Relaxed structures from a DFT study of the Ta vacancy on Si-terminated CuAl2-type Ta2Si(211)

They can include metastable forms and reference structures, such as a clean host or a free molecule. Learned potentials proposed many of the starting structures, and made any amorphous part.

A slab (Si24Ta47), relaxed in r2SCAN with the first 30 atoms held:
71
Lattice="8.8367 7.8737 0 -6.2795 7.8737 0 0 0 23" pbc="T T F"
Si -0.633 3.919 6.5
Si -1.874 11.793 6.5
Si 3.165 11.793 6.5
Ta -4.425 8.17 6.709
Ta 0.614 8.17 6.709
Ta 5.652 8.17 6.709
Ta 1.886 3.501 7.128
Ta -1.886 6.156 7.082
Ta 3.152 6.156 7.082
Ta 0.646 11.375 7.128
Ta 5.684 11.375 7.128
Ta 1.912 14.03 7.082
Ta -0.614 1.487 7.501
Ta -1.854 9.361 7.501
Ta 3.184 9.361 7.501
Si -4.406 5.739 7.71
Si 0.633 5.739 7.71
Si 5.672 5.739 7.71
Si -3.14 7.558 8.92
Si 1.899 7.558 8.92
Si 6.938 7.558 8.92
Ta -0.652 3.936 9.13
Ta 4.386 3.936 9.13
Ta 3.146 11.81 9.13
Ta 1.886 1.922 9.503
Ta -5.659 7.141 9.548
Ta -0.62 7.141 9.548
Ta 4.418 7.141 9.548
Ta 0.646 9.796 9.503
Ta 5.684 9.796 9.503
Ta -3.105 5.115 9.885
Ta 1.923 5.128 9.912
Ta 0.693 12.991 9.891
Si -0.627 1.497 10.124
Si -1.877 9.368 10.132
Si 3.154 9.359 10.134
Si 0.624 3.33 11.339
Si -0.634 11.21 11.318
Si 4.4 11.21 11.331
Ta 1.888 7.523 11.617
Ta -3.153 7.58 11.589
Ta 6.928 7.586 11.596
Ta -0.609 5.626 11.918
Ta 4.391 5.63 11.893
Ta 3.128 13.492 11.932
Ta -1.919 2.898 11.956
Ta 3.149 2.883 11.99
Ta 1.856 10.759 11.973
Ta 0.616 0.839 12.372
Ta -0.583 8.734 12.355
Ta 4.436 8.755 12.36
Si -3.139 5.161 12.486
Si 0.624 13.041 12.497
Si 1.966 5.092 12.671
Ta 0.625 3.264 13.932
Ta -0.663 11.217 13.888
Ta 4.436 11.204 13.93
Si 3.186 6.947 13.989
Si -1.865 6.959 14.024
Si 1.943 14.829 14.065
Ta -4.386 6.534 14.247
Ta 0.616 6.624 14.214
Ta 5.713 6.622 14.223
Ta -3.206 9.147 14.159
Ta 6.912 9.238 14.244
Ta 1.876 9.248 14.281
Ta -1.786 4.389 14.492
Ta 1.906 12.241 14.507
Si -0.618 8.883 15.043
Si 0.656 0.928 15.082
Si 4.448 8.845 15.051

A slab (Si24Ta47), relaxed in r2SCAN with the first 30 atoms held:
71
Lattice="8.8367 7.8737 0 -6.2795 7.8737 0 0 0 23" pbc="T T F"
Si -0.633 3.919 6.5
Si -1.874 11.793 6.5
Si 3.165 11.793 6.5
Ta -4.425 8.17 6.709
Ta 0.614 8.17 6.709
Ta 5.652 8.17 6.709
Ta 1.886 3.501 7.128
Ta -1.886 6.156 7.082
Ta 3.152 6.156 7.082
Ta 0.646 11.375 7.128
Ta 5.684 11.375 7.128
Ta 1.912 14.03 7.082
Ta -0.614 1.487 7.501
Ta -1.854 9.361 7.501
Ta 3.184 9.361 7.501
Si -4.406 5.739 7.71
Si 0.633 5.739 7.71
Si 5.672 5.739 7.71
Si -3.14 7.558 8.92
Si 1.899 7.558 8.92
Si 6.938 7.558 8.92
Ta -0.652 3.936 9.13
Ta 4.386 3.936 9.13
Ta 3.146 11.81 9.13
Ta 1.886 1.922 9.503
Ta -5.659 7.141 9.548
Ta -0.62 7.141 9.548
Ta 4.418 7.141 9.548
Ta 0.646 9.796 9.503
Ta 5.684 9.796 9.503
Ta -3.098 5.126 9.886
Ta 1.926 5.131 9.906
Ta 0.701 12.986 9.923
Si -0.64 1.498 10.133
Si -1.863 9.366 10.114
Si 3.161 9.366 10.133
Si 0.615 3.338 11.323
Si -0.628 11.198 11.339
Si 4.406 11.229 11.332
Ta -3.148 7.602 11.584
Ta 1.904 7.568 11.636
Ta 6.891 7.595 11.58
Ta 3.115 2.864 11.916
Ta -0.601 5.63 11.947
Ta 4.412 5.603 11.898
Ta 3.062 13.51 11.94
Ta -1.916 2.939 11.964
Ta 1.868 10.793 11.967
Ta 0.636 0.857 12.354
Ta -0.578 8.741 12.366
Ta 4.413 8.756 12.393
Si -3.156 5.208 12.484
Si 1.934 5.163 12.555
Si 0.556 13.089 12.622
Ta 0.6 3.279 13.912
Ta -0.621 11.166 13.948
Ta 4.415 11.314 13.925
Si -1.869 6.982 13.995
Si 1.845 14.86 14.008
Ta -4.408 6.593 14.226
Ta 3.422 6.828 14.185
Ta -3.181 9.269 14.239
Ta 6.896 9.313 14.213
Ta 0.671 6.575 14.315
Ta 1.881 9.237 14.261
Si 3.157 4.098 14.394
Ta -1.839 4.398 14.518
Ta 1.982 12.22 14.506
Si 0.619 0.928 15.035
Si -0.594 8.826 15.055
Si 4.415 9.04 15.096

A slab (Si24Ta47), relaxed in r2SCAN with the first 30 atoms held:
71
Lattice="8.8367 7.8737 0 -6.2795 7.8737 0 0 0 23" pbc="T T F"
Si -0.633 3.919 6.5
Si -1.874 11.793 6.5
Si 3.165 11.793 6.5
Ta -4.425 8.17 6.709
Ta 0.614 8.17 6.709
Ta 5.652 8.17 6.709
Ta 1.886 3.501 7.128
Ta -1.886 6.156 7.082
Ta 3.152 6.156 7.082
Ta 0.646 11.375 7.128
Ta 5.684 11.375 7.128
Ta 1.912 14.03 7.082
Ta -0.614 1.487 7.501
Ta -1.854 9.361 7.501
Ta 3.184 9.361 7.501
Si -4.406 5.739 7.71
Si 0.633 5.739 7.71
Si 5.672 5.739 7.71
Si -3.14 7.558 8.92
Si 1.899 7.558 8.92
Si 6.938 7.558 8.92
Ta -0.652 3.936 9.13
Ta 4.386 3.936 9.13
Ta 3.146 11.81 9.13
Ta 1.886 1.922 9.503
Ta -5.659 7.141 9.548
Ta -0.62 7.141 9.548
Ta 4.418 7.141 9.548
Ta 0.646 9.796 9.503
Ta 5.684 9.796 9.503
Ta -3.105 5.122 9.885
Ta 1.943 5.117 9.92
Ta 0.695 12.998 9.886
Si -0.628 1.498 10.125
Si -1.872 9.371 10.124
Si 3.161 9.368 10.132
Si 0.61 3.342 11.338
Si -0.642 11.226 11.325
Si 4.406 11.214 11.326
Ta -3.156 7.602 11.589
Ta 1.867 7.598 11.582
Ta 6.919 7.601 11.583
Ta 4.299 5.634 11.943
Ta 3.135 13.509 11.935
Ta -1.933 2.908 11.954
Ta 3.108 2.915 11.957
Ta -0.653 5.631 11.99
Ta 1.871 10.814 11.957
Ta 0.641 0.848 12.379
Ta -0.593 8.748 12.355
Ta 4.443 8.734 12.364
Si -3.168 5.175 12.478
Si 0.612 13.075 12.492
Si 1.797 5.219 12.628
Ta 0.654 3.247 13.942
Ta 4.456 11.193 13.93
Ta -0.629 11.28 13.921
Si -1.806 6.983 13.958
Si 3.08 6.997 13.999
Si 1.923 14.841 14.034
Ta -4.386 6.553 14.249
Ta 5.655 6.585 14.25
Ta 6.905 9.249 14.245
Ta 1.872 9.324 14.208
Ta -3.161 9.246 14.263
Ta -1.831 4.349 14.46
Ta 3.248 4.362 14.498
Ta 1.939 12.271 14.508
Si 4.43 8.833 15.043
Si -0.596 8.954 15.031
Si 0.653 0.915 15.075

A slab (Si24Ta47), relaxed in r2SCAN with the first 30 atoms held:
71
Lattice="8.8367 7.8737 0 -6.2795 7.8737 0 0 0 23" pbc="T T F"
Si -0.633 3.919 6.5
Si -1.874 11.793 6.5
Si 3.165 11.793 6.5
Ta -4.425 8.17 6.709
Ta 0.614 8.17 6.709
Ta 5.652 8.17 6.709
Ta 1.886 3.501 7.128
Ta -1.886 6.156 7.082
Ta 3.152 6.156 7.082
Ta 0.646 11.375 7.128
Ta 5.684 11.375 7.128
Ta 1.912 14.03 7.082
Ta -0.614 1.487 7.501
Ta -1.854 9.361 7.501
Ta 3.184 9.361 7.501
Si -4.406 5.739 7.71
Si 0.633 5.739 7.71
Si 5.672 5.739 7.71
Si -3.14 7.558 8.92
Si 1.899 7.558 8.92
Si 6.938 7.558 8.92
Ta -0.652 3.936 9.13
Ta 4.386 3.936 9.13
Ta 3.146 11.81 9.13
Ta 1.886 1.922 9.503
Ta -5.659 7.141 9.548
Ta -0.62 7.141 9.548
Ta 4.418 7.141 9.548
Ta 0.646 9.796 9.503
Ta 5.684 9.796 9.503
Ta -3.115 5.117 9.903
Ta 1.922 5.092 9.945
Ta 0.686 12.983 9.891
Si -0.611 1.478 10.143
Si 3.164 9.373 10.121
Si -1.881 9.367 10.159
Si 4.392 11.203 11.32
Si 0.566 3.329 11.413
Si -0.641 11.196 11.351
Ta -3.176 7.537 11.616
Ta 1.893 7.588 11.589
Ta 6.915 7.564 11.571
Ta -0.644 5.677 11.755
Ta -1.968 2.86 11.88
Ta 4.351 5.62 11.94
Ta 3.193 13.481 11.935
Ta 3.095 2.9 12.025
Ta 1.875 10.774 11.965
Ta -0.582 8.699 12.431
Ta 4.433 8.722 12.361
Si 0.652 13.035 12.501
Ta 0.62 0.903 12.564
Si -3.047 5.103 12.607
Si 1.799 5.155 12.572
Ta -0.672 4.158 13.939
Ta 4.493 11.146 13.917
Si -1.815 6.749 14.001
Ta -0.554 11.203 13.973
Si 1.892 14.823 13.979
Ta -4.423 6.668 14.121
Si 3.207 7.029 14.058
Ta 6.882 9.185 14.106
Ta 0.719 6.733 14.249
Ta -2.826 9.159 14.211
Ta 5.659 6.512 14.271
Ta 1.972 9.311 14.283
Si 1.365 2.65 14.411
Ta 3.236 4.484 14.511
Ta 2.041 12.26 14.499
Si 4.523 8.821 15.076
Si -0.419 8.911 15.168

A slab (Si24Ta47), relaxed in r2SCAN with the first 30 atoms held:
71
Lattice="8.8367 7.8737 0 -6.2795 7.8737 0 0 0 23" pbc="T T F"
Si -0.633 3.919 6.5
Si -1.874 11.793 6.5
Si 3.165 11.793 6.5
Ta -4.425 8.17 6.709
Ta 0.614 8.17 6.709
Ta 5.652 8.17 6.709
Ta 1.886 3.501 7.128
Ta -1.886 6.156 7.082
Ta 3.152 6.156 7.082
Ta 0.646 11.375 7.128
Ta 5.684 11.375 7.128
Ta 1.912 14.03 7.082
Ta -0.614 1.487 7.501
Ta -1.854 9.361 7.501
Ta 3.184 9.361 7.501
Si -4.406 5.739 7.71
Si 0.633 5.739 7.71
Si 5.672 5.739 7.71
Si -3.14 7.558 8.92
Si 1.899 7.558 8.92
Si 6.938 7.558 8.92
Ta -0.652 3.936 9.13
Ta 4.386 3.936 9.13
Ta 3.146 11.81 9.13
Ta 1.886 1.922 9.503
Ta -5.659 7.141 9.548
Ta -0.62 7.141 9.548
Ta 4.418 7.141 9.548
Ta 0.646 9.796 9.503
Ta 5.684 9.796 9.503
Ta -3.106 5.12 9.886
Ta 1.931 5.134 9.919
Ta 0.697 12.986 9.904
Si -0.627 1.506 10.13
Si -1.876 9.374 10.127
Si 3.156 9.362 10.125
Si 0.626 3.33 11.349
Si -0.629 11.206 11.319
Si 4.406 11.219 11.328
Ta 6.916 7.594 11.548
Ta 1.89 7.541 11.638
Ta -3.173 7.6 11.57
Ta -0.612 5.622 11.907
Ta 4.425 5.642 11.905
Ta 3.1 13.501 11.93
Ta -1.913 2.935 11.958
Ta 3.143 2.877 11.992
Ta 1.87 10.756 11.963
Ta -0.587 8.742 12.35
Ta 0.599 0.834 12.398
Ta 4.39 8.764 12.367
Si -3.163 5.186 12.488
Si 0.617 13.037 12.547
Si 1.967 5.13 12.638
Si -1.916 6.951 13.946
Si 5.682 6.994 13.916
Ta -0.645 11.192 13.895
Ta 4.4 11.244 13.922
Ta 0.644 3.301 13.955
Si 1.895 14.82 14.013
Ta -3.254 9.15 14.184
Ta 6.968 9.319 14.249
Ta -4.422 6.54 14.276
Ta 0.56 6.578 14.263
Ta 3.221 6.702 14.306
Ta 1.892 9.182 14.275
Ta -1.796 4.377 14.479
Ta 1.959 12.168 14.494
Si -0.629 8.887 15.03
Si 0.605 0.936 15.111
Si 4.436 8.916 15.057

A slab (Si24Ta47), relaxed in r2SCAN with the first 30 atoms held:
71
Lattice="8.8367 7.8737 0 -6.2795 7.8737 0 0 0 23" pbc="T T F"
Si -0.633 3.919 6.5
Si -1.874 11.793 6.5
Si 3.165 11.793 6.5
Ta -4.425 8.17 6.709
Ta 0.614 8.17 6.709
Ta 5.652 8.17 6.709
Ta 1.886 3.501 7.128
Ta -1.886 6.156 7.082
Ta 3.152 6.156 7.082
Ta 0.646 11.375 7.128
Ta 5.684 11.375 7.128
Ta 1.912 14.03 7.082
Ta -0.614 1.487 7.501
Ta -1.854 9.361 7.501
Ta 3.184 9.361 7.501
Si -4.406 5.739 7.71
Si 0.633 5.739 7.71
Si 5.672 5.739 7.71
Si -3.14 7.558 8.92
Si 1.899 7.558 8.92
Si 6.938 7.558 8.92
Ta -0.652 3.936 9.13
Ta 4.386 3.936 9.13
Ta 3.146 11.81 9.13
Ta 1.886 1.922 9.503
Ta -5.659 7.141 9.548
Ta -0.62 7.141 9.548
Ta 4.418 7.141 9.548
Ta 0.646 9.796 9.503
Ta 5.684 9.796 9.503
Ta -3.104 5.117 9.888
Ta 1.938 5.122 9.902
Ta 0.688 12.991 9.891
Si -0.629 1.497 10.121
Si -1.888 9.371 10.135
Si 3.167 9.365 10.126
Si 0.635 3.317 11.33
Si -0.65 11.219 11.331
Si 4.404 11.209 11.335
Ta -3.162 7.581 11.562
Ta 1.883 7.569 11.592
Ta 6.914 7.604 11.587
Ta -0.653 5.602 11.934
Ta 4.345 5.619 11.936
Ta 1.858 10.774 11.95
Ta -1.908 2.895 11.955
Ta 3.115 13.5 11.951
Ta 3.143 2.816 12.106
Ta 0.647 0.848 12.332
Ta -0.56 8.755 12.315
Ta 4.438 8.719 12.368
Si 1.88 5.13 12.54
Si -3.162 5.151 12.495
Si 0.622 13.051 12.49
Ta 0.544 3.341 13.91
Si -1.908 7.092 13.908
Ta -0.559 11.213 13.918
Ta 4.479 11.154 13.947
Si 3.144 7.023 14.013
Si 1.888 14.917 14.045
Ta -4.436 6.53 14.218
Ta 5.643 6.497 14.278
Ta 0.619 6.56 14.27
Ta 1.988 9.327 14.257
Ta 6.891 9.301 14.255
Ta -1.83 4.53 14.548
Ta 2.007 12.358 14.493
Ta 3.26 4.526 14.569
Si 0.734 0.954 14.975
Si -0.458 8.881 14.981
Si 4.481 8.804 15.091

A slab (Si24Ta47), relaxed in r2SCAN with the first 30 atoms held:
71
Lattice="8.8367 7.8737 0 -6.2795 7.8737 0 0 0 23" pbc="T T F"
Si -0.633 3.919 6.5
Si -1.874 11.793 6.5
Si 3.165 11.793 6.5
Ta -4.425 8.17 6.709
Ta 0.614 8.17 6.709
Ta 5.652 8.17 6.709
Ta 1.886 3.501 7.128
Ta -1.886 6.156 7.082
Ta 3.152 6.156 7.082
Ta 0.646 11.375 7.128
Ta 5.684 11.375 7.128
Ta 1.912 14.03 7.082
Ta -0.614 1.487 7.501
Ta -1.854 9.361 7.501
Ta 3.184 9.361 7.501
Si -4.406 5.739 7.71
Si 0.633 5.739 7.71
Si 5.672 5.739 7.71
Si -3.14 7.558 8.92
Si 1.899 7.558 8.92
Si 6.938 7.558 8.92
Ta -0.652 3.936 9.13
Ta 4.386 3.936 9.13
Ta 3.146 11.81 9.13
Ta 1.886 1.922 9.503
Ta -5.659 7.141 9.548
Ta -0.62 7.141 9.548
Ta 4.418 7.141 9.548
Ta 0.646 9.796 9.503
Ta 5.684 9.796 9.503
Ta -3.116 5.129 9.912
Ta 1.934 5.118 9.891
Ta 0.693 12.989 9.885
Si -0.636 1.494 10.132
Si -1.885 9.359 10.134
Si 3.171 9.37 10.125
Si 0.608 3.335 11.318
Si -0.639 11.21 11.33
Si 4.422 11.203 11.339
Ta -3.151 7.523 11.617
Ta 1.889 7.586 11.596
Ta 6.923 7.58 11.589
Ta -0.647 5.63 11.893
Ta 4.369 5.619 11.933
Ta 3.188 13.5 11.918
Ta -1.89 2.883 11.99
Ta 3.098 2.885 11.973
Ta 1.878 10.773 11.955
Ta 0.657 0.86 12.357
Ta 4.413 8.711 12.372
Ta -0.604 8.756 12.36
Si 1.865 5.167 12.497
Si 0.658 13.035 12.487
Si -3.073 5.092 12.671
Ta 0.578 3.344 13.888
Ta 4.423 11.138 13.932
Ta -0.603 11.202 13.93
Si -1.854 6.947 13.988
Si 1.931 14.832 14.024
Si 3.182 6.956 14.066
Ta 5.69 6.534 14.248
Ta -4.424 6.624 14.215
Ta 0.674 6.62 14.224
Ta 6.871 9.147 14.16
Ta 1.873 9.238 14.243
Ta -3.164 9.246 14.282
Ta 3.148 4.369 14.507
Ta 2.012 12.263 14.492
Si 0.623 1.011 15.044
Si -0.591 8.843 15.052
Si 4.454 8.802 15.081

A slab (Si24Ta47), relaxed in r2SCAN with the first 30 atoms held:
71
Lattice="8.8367 7.8737 0 -6.2795 7.8737 0 0 0 23" pbc="T T F"
Si -0.633 3.919 6.5
Si -1.874 11.793 6.5
Si 3.165 11.793 6.5
Ta -4.425 8.17 6.709
Ta 0.614 8.17 6.709
Ta 5.652 8.17 6.709
Ta 1.886 3.501 7.128
Ta -1.886 6.156 7.082
Ta 3.152 6.156 7.082
Ta 0.646 11.375 7.128
Ta 5.684 11.375 7.128
Ta 1.912 14.03 7.082
Ta -0.614 1.487 7.501
Ta -1.854 9.361 7.501
Ta 3.184 9.361 7.501
Si -4.406 5.739 7.71
Si 0.633 5.739 7.71
Si 5.672 5.739 7.71
Si -3.14 7.558 8.92
Si 1.899 7.558 8.92
Si 6.938 7.558 8.92
Ta -0.652 3.936 9.13
Ta 4.386 3.936 9.13
Ta 3.146 11.81 9.13
Ta 1.886 1.922 9.503
Ta -5.659 7.141 9.548
Ta -0.62 7.141 9.548
Ta 4.418 7.141 9.548
Ta 0.646 9.796 9.503
Ta 5.684 9.796 9.503
Ta -3.099 5.133 9.894
Ta 1.934 5.112 9.884
Ta 0.692 13.002 9.895
Si -0.629 1.499 10.132
Si -1.864 9.364 10.119
Si 3.169 9.371 10.131
Si 0.616 3.336 11.328
Si -0.631 11.225 11.316
Si 4.414 11.228 11.331
Ta -3.148 7.609 11.597
Ta 1.894 7.578 11.583
Ta 6.894 7.604 11.592
Ta 3.136 2.868 11.933
Ta 4.357 5.633 11.931
Ta 1.876 10.798 11.948
Ta -1.915 2.919 11.951
Ta -0.611 5.644 12.017
Ta 3.121 13.524 11.956
Ta 0.635 0.861 12.375
Ta 4.421 8.748 12.404
Ta -0.556 8.774 12.355
Si 1.872 5.145 12.517
Si -3.153 5.187 12.493
Si 0.619 13.065 12.508
Ta 0.658 3.291 13.922
Ta 4.466 11.206 13.937
Ta -0.611 11.263 13.903
Si -1.806 7.015 13.962
Si 1.881 14.885 14.054
Ta -4.392 6.611 14.227
Ta 2.85 6.904 14.215
Ta 5.588 6.574 14.267
Ta -3.123 9.306 14.277
Ta 6.909 9.308 14.274
Ta 1.914 9.419 14.3
Si 3.256 4.244 14.364
Ta -1.812 4.369 14.481
Ta 1.961 12.295 14.512
Si -0.563 8.951 15.024
Si 0.657 0.961 15.062
Si 4.423 8.82 15.066

A slab (Si24Ta47), relaxed in r2SCAN with the first 30 atoms held:
71
Lattice="8.8367 7.8737 0 -6.2795 7.8737 0 0 0 23" pbc="T T F"
Si -0.633 3.919 6.5
Si -1.874 11.793 6.5
Si 3.165 11.793 6.5
Ta -4.425 8.17 6.709
Ta 0.614 8.17 6.709
Ta 5.652 8.17 6.709
Ta 1.886 3.501 7.128
Ta -1.886 6.156 7.082
Ta 3.152 6.156 7.082
Ta 0.646 11.375 7.128
Ta 5.684 11.375 7.128
Ta 1.912 14.03 7.082
Ta -0.614 1.487 7.501
Ta -1.854 9.361 7.501
Ta 3.184 9.361 7.501
Si -4.406 5.739 7.71
Si 0.633 5.739 7.71
Si 5.672 5.739 7.71
Si -3.14 7.558 8.92
Si 1.899 7.558 8.92
Si 6.938 7.558 8.92
Ta -0.652 3.936 9.13
Ta 4.386 3.936 9.13
Ta 3.146 11.81 9.13
Ta 1.886 1.922 9.503
Ta -5.659 7.141 9.548
Ta -0.62 7.141 9.548
Ta 4.418 7.141 9.548
Ta 0.646 9.796 9.503
Ta 5.684 9.796 9.503
Ta -3.101 5.122 9.891
Ta 1.928 5.115 9.892
Ta 0.705 12.999 9.882
Si -0.625 1.498 10.127
Si -1.873 9.37 10.121
Si 3.16 9.365 10.14
Si 0.628 3.317 11.328
Si -0.632 11.239 11.301
Si 4.413 11.212 11.34
Ta -3.122 7.578 11.616
Ta 1.877 7.569 11.63
Ta 6.909 7.608 11.595
Ta 4.379 5.656 11.908
Ta 3.143 13.51 11.941
Ta -1.902 2.905 11.957
Ta 3.158 2.874 11.977
Ta -0.605 5.614 11.956
Ta 1.864 10.793 11.971
Ta -0.569 8.824 12.327
Ta 0.635 0.819 12.372
Ta 4.415 8.739 12.4
Si -3.146 5.147 12.49
Si 1.923 5.107 12.548
Si 0.632 13.072 12.476
Ta 0.707 3.228 13.91
Ta 4.428 11.189 13.947
Ta -0.772 11.388 13.86
Si -1.719 6.992 13.999
Si 1.95 14.847 14.069
Ta -4.342 6.538 14.247
Ta 5.706 6.645 14.247
Ta -3.176 9.136 14.183
Ta 2.993 6.778 14.254
Ta 1.853 9.272 14.256
Ta 6.926 9.29 14.272
Ta -1.729 4.412 14.463
Ta 1.87 12.223 14.498
Si 0.517 5.798 14.639
Si -0.648 9.09 15.003
Si 0.676 0.918 15.081
Si 4.407 8.815 15.053

A slab (Si24Ta47), relaxed in r2SCAN with the first 30 atoms held:
71
Lattice="8.8367 7.8737 0 -6.2795 7.8737 0 0 0 23" pbc="T T F"
Si -0.633 3.919 6.5
Si -1.874 11.793 6.5
Si 3.165 11.793 6.5
Ta -4.425 8.17 6.709
Ta 0.614 8.17 6.709
Ta 5.652 8.17 6.709
Ta 1.886 3.501 7.128
Ta -1.886 6.156 7.082
Ta 3.152 6.156 7.082
Ta 0.646 11.375 7.128
Ta 5.684 11.375 7.128
Ta 1.912 14.03 7.082
Ta -0.614 1.487 7.501
Ta -1.854 9.361 7.501
Ta 3.184 9.361 7.501
Si -4.406 5.739 7.71
Si 0.633 5.739 7.71
Si 5.672 5.739 7.71
Si -3.14 7.558 8.92
Si 1.899 7.558 8.92
Si 6.938 7.558 8.92
Ta -0.652 3.936 9.13
Ta 4.386 3.936 9.13
Ta 3.146 11.81 9.13
Ta 1.886 1.922 9.503
Ta -5.659 7.141 9.548
Ta -0.62 7.141 9.548
Ta 4.418 7.141 9.548
Ta 0.646 9.796 9.503
Ta 5.684 9.796 9.503
Ta -3.102 5.122 9.894
Ta 1.942 5.111 9.911
Ta 0.697 13.004 9.911
Si -0.634 1.495 10.131
Si -1.873 9.381 10.119
Si 3.171 9.388 10.113
Si 0.617 3.328 11.333
Si -0.615 11.219 11.327
Si 4.403 11.223 11.339
Ta 1.885 7.597 11.47
Ta -3.167 7.604 11.569
Ta 6.906 7.575 11.6
Ta -1.913 2.932 11.964
Ta 3.131 2.906 11.962
Ta 4.334 5.636 11.962
Ta -0.616 5.658 12.04
Ta 1.888 10.69 12.039
Ta 3.095 13.488 11.951
Ta 4.453 8.744 12.321
Ta -0.633 8.768 12.336
Ta 0.631 0.787 12.36
Si -3.154 5.184 12.496
Si 1.877 5.193 12.571
Si 0.602 13.012 12.556
Ta 0.686 3.16 13.917
Si -1.825 7.067 13.94
Ta -0.688 11.169 13.897
Ta 4.47 11.217 13.931
Ta 2.608 7.277 14.099
Si 1.855 14.876 14.057
Ta -3.187 9.274 14.217
Ta -4.41 6.5 14.278
Ta 5.509 6.595 14.28
Ta 6.945 9.315 14.262
Ta -1.726 4.508 14.507
Ta 3.231 4.44 14.594
Ta 1.997 12.361 14.565
Si 2.163 9.83 14.714
Si 0.743 5.53 14.899
Si 4.507 8.851 15.035
Si 0.662 0.877 15.076

A slab (Si24Ta47), relaxed in r2SCAN with the first 30 atoms held:
71
Lattice="8.8367 7.8737 0 -6.2795 7.8737 0 0 0 23" pbc="T T F"
Si -0.633 3.919 6.5
Si -1.874 11.793 6.5
Si 3.165 11.793 6.5
Ta -4.425 8.17 6.709
Ta 0.614 8.17 6.709
Ta 5.652 8.17 6.709
Ta 1.886 3.501 7.128
Ta -1.886 6.156 7.082
Ta 3.152 6.156 7.082
Ta 0.646 11.375 7.128
Ta 5.684 11.375 7.128
Ta 1.912 14.03 7.082
Ta -0.614 1.487 7.501
Ta -1.854 9.361 7.501
Ta 3.184 9.361 7.501
Si -4.406 5.739 7.71
Si 0.633 5.739 7.71
Si 5.672 5.739 7.71
Si -3.14 7.558 8.92
Si 1.899 7.558 8.92
Si 6.938 7.558 8.92
Ta -0.652 3.936 9.13
Ta 4.386 3.936 9.13
Ta 3.146 11.81 9.13
Ta 1.886 1.922 9.503
Ta -5.659 7.141 9.548
Ta -0.62 7.141 9.548
Ta 4.418 7.141 9.548
Ta 0.646 9.796 9.503
Ta 5.684 9.796 9.503
Ta -3.085 5.121 9.93
Ta 1.937 5.124 9.896
Ta 0.691 12.988 9.883
Si -0.649 1.504 10.089
Si 3.169 9.375 10.127
Si -1.883 9.367 10.16
Si 0.654 3.337 11.33
Si -0.63 11.209 11.349
Si 4.43 11.219 11.342
Ta 6.84 7.597 11.522
Ta -3.171 7.555 11.553
Ta 1.882 7.59 11.587
Ta -1.895 2.926 11.942
Ta 4.379 5.633 11.932
Ta 1.886 10.826 11.928
Ta -0.642 5.616 11.951
Ta 3.196 13.489 11.974
Ta 3.164 2.827 12.114
Ta 0.481 0.884 12.294
Ta -0.579 8.716 12.4
Ta 4.442 8.733 12.39
Si 1.902 5.144 12.515
Si 0.662 13.089 12.474
Si -3.131 5.212 12.653
Si -3.963 8.704 13.85
Si 1.916 14.846 13.841
Ta 0.633 3.356 13.91
Ta -0.441 11.258 13.933
Si 3.15 7.037 14.018
Ta 4.489 11.132 13.955
Ta -2.003 7.073 14.226
Ta 6.844 9.231 14.164
Ta 2.033 9.348 14.228
Ta 5.647 6.505 14.286
Ta 0.637 6.474 14.355
Ta 2.024 12.26 14.48
Ta -1.736 4.242 14.593
Ta 3.293 4.544 14.57
Si -2.451 9.956 15.015
Si -0.292 8.807 15.114
Si 4.475 8.786 15.113

A slab (Si24Ta47), relaxed in r2SCAN with the first 30 atoms held:
71
Lattice="8.8367 7.8737 0 -6.2795 7.8737 0 0 0 23" pbc="T T F"
Si -0.633 3.919 6.5
Si -1.874 11.793 6.5
Si 3.165 11.793 6.5
Ta -4.425 8.17 6.709
Ta 0.614 8.17 6.709
Ta 5.652 8.17 6.709
Ta 1.886 3.501 7.128
Ta -1.886 6.156 7.082
Ta 3.152 6.156 7.082
Ta 0.646 11.375 7.128
Ta 5.684 11.375 7.128
Ta 1.912 14.03 7.082
Ta -0.614 1.487 7.501
Ta -1.854 9.361 7.501
Ta 3.184 9.361 7.501
Si -4.406 5.739 7.71
Si 0.633 5.739 7.71
Si 5.672 5.739 7.71
Si -3.14 7.558 8.92
Si 1.899 7.558 8.92
Si 6.938 7.558 8.92
Ta -0.652 3.936 9.13
Ta 4.386 3.936 9.13
Ta 3.146 11.81 9.13
Ta 1.886 1.922 9.503
Ta -5.659 7.141 9.548
Ta -0.62 7.141 9.548
Ta 4.418 7.141 9.548
Ta 0.646 9.796 9.503
Ta 5.684 9.796 9.503
Ta -3.103 5.117 9.925
Ta 1.935 5.124 9.894
Ta 0.691 12.995 9.891
Si -0.631 1.498 10.14
Si -1.864 9.385 10.122
Si 3.171 9.373 10.131
Si 0.609 3.34 11.313
Si -0.644 11.21 11.332
Si 4.408 11.215 11.346
Ta -3.15 7.602 11.485
Ta 1.882 7.58 11.584
Ta 6.907 7.61 11.589
Ta -0.724 5.637 11.938
Ta 4.333 5.62 11.942
Ta 1.864 10.807 11.94
Ta -1.924 2.927 11.963
Ta 3.108 2.863 12.034
Ta 3.163 13.529 12.018
Ta -0.555 8.708 12.339
Ta 0.64 0.869 12.388
Ta 4.424 8.702 12.389
Si 1.834 5.163 12.513
Si 0.628 13.059 12.476
Si -3.192 5.222 12.624
Ta 0.512 3.369 13.874
Ta 4.47 11.104 13.949
Ta -0.551 11.202 13.912
Si 1.938 14.858 13.969
Si 3.105 6.958 14.068
Ta -2.349 7.249 14.096
Ta 6.824 9.243 14.237
Ta 1.945 9.268 14.229
Ta 5.645 6.516 14.26
Ta 0.492 6.554 14.289
Ta 3.212 4.403 14.486
Si -3.694 9.592 14.467
Ta 1.963 12.218 14.461
Ta -1.773 4.566 14.603
Si -0.469 8.837 15.028
Si 4.418 8.767 15.098
Si 0.403 1.097 15.155
